Relaxed structures: I4/m Zr5Te4(100) on P63/mmc YSF(0001)

2 cells of Zr5Te4(100) on 6 of YSF(0001), with [001] along [1-210]; the film is strained by +4.1% and −3.2% in the plane and +0.2% along its normal. The learned potential PET-MAD placed the film on the substrate, for up to three pairs of terminations. DFT then relaxed up to 6 Å on each side of the interface, with the rest of the substrate held and the rest of the film rigid, and the same atoms of each slab alone.

The interface (36 F, 36 S, 24 Te, 36 Y and 30 Zr atoms), relaxed in r2SCAN+rVV10:
162
Lattice="2.0133 3.4872 0 -18.1198 10.4615 0 0 0 57.6" pbc="T T F"
F -0.243 0.143 7.335
F -4.237 2.468 7.263
F -6.283 3.63 7.335
F -10.277 5.955 7.263
F -12.323 7.117 7.335
F -16.317 9.443 7.263
Y -4.265 4.778 7.638
Y -10.305 8.265 7.638
Y -16.345 11.752 7.638
S -4.038 4.656 10.147
S -10.078 8.143 10.147
S -16.118 11.631 10.147
S 0.027 4.632 10.206
S -6.013 8.119 10.206
S -12.053 11.606 10.206
Y -1.958 3.451 11.58
Y -7.998 6.939 11.58
Y -14.038 10.426 11.58
Y 1.96 3.517 11.663
Y -4.08 7.004 11.663
Y -10.12 10.492 11.663
S -4.027 2.325 13.066
S 0 2.325 13.066
S -10.067 5.812 13.066
S -6.04 5.812 13.066
S -16.107 9.299 13.066
S -12.08 9.299 13.066
F 0 0 15.8
F -2.013 1.162 15.8
Y -4.027 2.325 15.8
Y 0 2.325 15.8
F -6.04 3.487 15.8
F -2.013 3.487 15.8
F -8.053 4.65 15.8
F -4.027 4.65 15.8
Y -10.067 5.812 15.8
Y -6.04 5.812 15.8
F -12.08 6.974 15.8
F -8.053 6.974 15.8
F -14.093 8.137 15.8
F -10.067 8.137 15.8
Y -16.107 9.299 15.8
Y -12.08 9.299 15.8
F -14.093 10.462 15.8
F -16.106 11.624 15.8
S -4.027 2.325 18.535
S 0 2.325 18.535
S -10.067 5.812 18.535
S -6.04 5.812 18.535
S -16.107 9.299 18.535
S -12.08 9.299 18.535
Y 0 0 19.977
Y -6.04 3.487 19.977
Y -2.013 3.487 19.977
Y -12.08 6.974 19.977
Y -8.053 6.974 19.977
Y -14.093 10.462 19.977
S -2.013 1.162 21.42
S -8.053 4.65 21.42
S -4.027 4.65 21.42
S -14.093 8.137 21.42
S -10.067 8.137 21.42
S -16.106 11.624 21.42
F 0 0 24.154
Y -2.013 1.162 24.154
F -4.027 2.325 24.154
F 0 2.325 24.154
F -6.04 3.487 24.154
F -2.013 3.487 24.154
Y -8.053 4.65 24.154
Y -4.027 4.65 24.154
F -10.067 5.812 24.154
F -6.04 5.812 24.154
F -12.08 6.974 24.154
F -8.053 6.974 24.154
Y -14.093 8.137 24.154
Y -10.067 8.137 24.154
F -16.107 9.299 24.154
F -12.08 9.299 24.154
F -14.093 10.462 24.154
Y -16.106 11.624 24.154
S -8.025 4.646 26.887
S -4.039 4.648 26.9
S 0.103 4.566 26.878
S -10.058 8.128 26.899
S -12.057 11.591 26.855
S -16.23 11.671 26.981
Y -2.006 3.458 28.111
Y -14.145 10.469 28.194
Y -10.017 10.425 28.291
Y -7.951 6.932 28.384
Y -4.067 6.991 28.46
Y 1.987 3.476 28.579
S -1.916 5.724 29.826
S -10.043 5.829 29.752
S -6.023 5.796 29.817
S -12.188 9.332 29.796
S -13.975 12.697 29.801
S -0.172 2.394 29.937
Y -12.185 11.585 31.594
Y -2.09 3.48 31.712
F -9.797 8.052 31.806
Y -10.522 6.154 32.431
F -10.413 10.654 32.418
F -0.626 4.959 32.481
F -13.274 9.885 32.516
F -3.754 4.322 32.716
Te -5.769 7.662 33.416
Te -14.76 12.906 33.462
F -9.662 7.204 34.149
Zr -5.072 4.953 34.389
Zr -14.151 10.227 34.593
Zr -7.878 6.551 35.224
Zr -16.849 11.763 35.233
Te -2.601 5.854 35.8
Te -11.632 11.091 35.886
Zr -5.182 7.344 36.441
Zr -14.254 12.591 36.489
Te 1.234 3.645 36.995
Te -7.8 8.82 37.053
Zr -4.44 4.591 37.8
Zr -13.481 9.823 37.871
Zr -7.394 6.281 38.48
Zr -16.472 11.541 38.453
Te -2.117 3.24 38.863
Te -11.159 8.46 38.873
Te -4.671 7.055 39.45
Te -13.731 12.286 39.45
Zr 0.553 4.006 39.83
Zr -8.507 9.237 39.83
Zr -2.321 5.693 40.47
Zr -11.381 10.924 40.47
Te -8.118 6.692 41.286
Te -17.178 11.922 41.286
Zr -1.626 2.967 41.853
Zr -10.686 8.197 41.853
Te -4.206 4.463 42.417
Te -13.266 9.693 42.417
Zr 1.083 3.722 43.24
Zr -7.977 8.953 43.24
Zr -1.798 5.409 43.876
Zr -10.858 10.639 43.876
Te -5.638 7.59 44.258
Te -14.698 12.82 44.258
Te -1.147 2.691 44.842
Te -10.207 7.922 44.842
Zr -4.947 4.87 45.256
Zr -14.007 10.101 45.256
Zr -7.881 6.564 45.908
Zr -16.941 11.795 45.908
Te -2.506 5.787 46.721
Te -11.565 11.018 46.721
Zr -5.135 7.301 47.228
Zr -14.195 12.531 47.228
Te 1.333 3.573 47.899
Te -7.727 8.803 47.899
Zr -4.54 4.638 48.517
Zr -13.6 9.868 48.517
Zr -7.215 6.184 49.146
Zr -16.275 11.415 49.146
Te -4.627 7.013 50.29
Te -13.687 12.244 50.29

The strained slab of I4/m Zr5Te4(100) alone (24 Te and 30 Zr atoms), relaxed in r2SCAN+rVV10:
54
Lattice="2.0133 3.4872 0 -18.1198 10.4615 0 0 0 30.24" pbc="T T F"
Te -5.705 7.633 6.74
Te -14.764 12.864 6.74
Zr -5.142 4.984 7.856
Zr -14.201 10.215 7.856
Zr -7.821 6.529 8.486
Zr -16.881 11.759 8.486
Te -2.608 5.847 9.117
Te -11.668 11.077 9.117
Zr -5.209 7.349 9.753
Zr -14.269 12.58 9.753
Te 1.231 3.626 10.26
Te -7.829 8.857 10.26
Zr -4.431 4.576 11.121
Zr -13.491 9.807 11.121
Zr -7.421 6.298 11.723
Zr -16.481 11.529 11.723
Te -2.113 3.226 12.144
Te -11.173 8.456 12.145
Te -4.68 7.049 12.717
Te -13.74 12.28 12.717
Zr 0.544 4 13.096
Zr -8.516 9.23 13.096
Zr -2.331 5.687 13.737
Zr -11.39 10.917 13.737
Te -8.128 6.686 14.553
Te -17.188 11.916 14.553
Zr -1.636 2.961 15.119
Zr -10.696 8.191 15.119
Te -4.216 4.456 15.684
Te -13.276 9.687 15.684
Zr 1.073 3.716 16.506
Zr -7.986 8.947 16.506
Zr -1.808 5.403 17.142
Zr -10.867 10.633 17.142
Te -5.648 7.583 17.525
Te -14.707 12.814 17.525
Te -1.157 2.685 18.109
Te -10.216 7.916 18.109
Zr -4.957 4.864 18.523
Zr -14.017 10.095 18.523
Zr -7.89 6.558 19.175
Zr -16.95 11.789 19.175
Te -2.515 5.781 19.988
Te -11.575 11.012 19.988
Zr -5.145 7.295 20.495
Zr -14.205 12.525 20.495
Te 1.323 3.566 21.166
Te -7.737 8.797 21.166
Zr -4.55 4.631 21.784
Zr -13.61 9.862 21.784
Zr -7.225 6.178 22.413
Zr -16.285 11.409 22.413
Te -4.636 7.007 23.556
Te -13.696 12.238 23.556
